Relaxed crystal structures

Ru4BeSi3 (I4/mmm), relaxed in r2SCAN:
{"group": "I4/mmm", "cell": {"a": 4.072, "c": 11.483}, "sites": [["Ru", "8g", 0, 0.5, 0.125], ["Be", "2a", 0, 0, 0], ["Si", "2b", 0, 0, 0.5], ["Si", "4e", 0, 0, 0.2437]]}

Ru2Be2Ga (P4/mbm), relaxed in r2SCAN:
{"group": "P4/mbm", "cell": {"a": 6.037, "c": 3.019}, "sites": [["Ru", "4g", 0.1736, 0.6736, 0], ["Be", "4h", 0.3786, 0.8786, 0.5], ["Ga", "2b", 0, 0, 0.5]]}

Ru2Be2Ga (I4/mmm), relaxed in r2SCAN:
{"group": "I4/mmm", "cell": {"a": 2.852, "c": 13.996}, "sites": [["Ga", "2a", 0, 0, 0], ["Ru", "4e", 0, 0, 0.3829], ["Be", "4e", 0, 0, 0.2105]]}

Ru2Be2Al (P4/mbm), relaxed in r2SCAN:
{"group": "P4/mbm", "cell": {"a": 6.035, "c": 3.004}, "sites": [["Ru", "4g", 0.1747, 0.6747, 0], ["Be", "4h", 0.3794, 0.8794, 0.5], ["Al", "2b", 0, 0, 0.5]]}

Ru2Be2Al (I4/mmm), relaxed in r2SCAN:
{"group": "I4/mmm", "cell": {"a": 2.865, "c": 13.791}, "sites": [["Al", "2a", 0, 0, 0], ["Ru", "4e", 0, 0, 0.3837], ["Be", "4e", 0, 0, 0.2085]]}
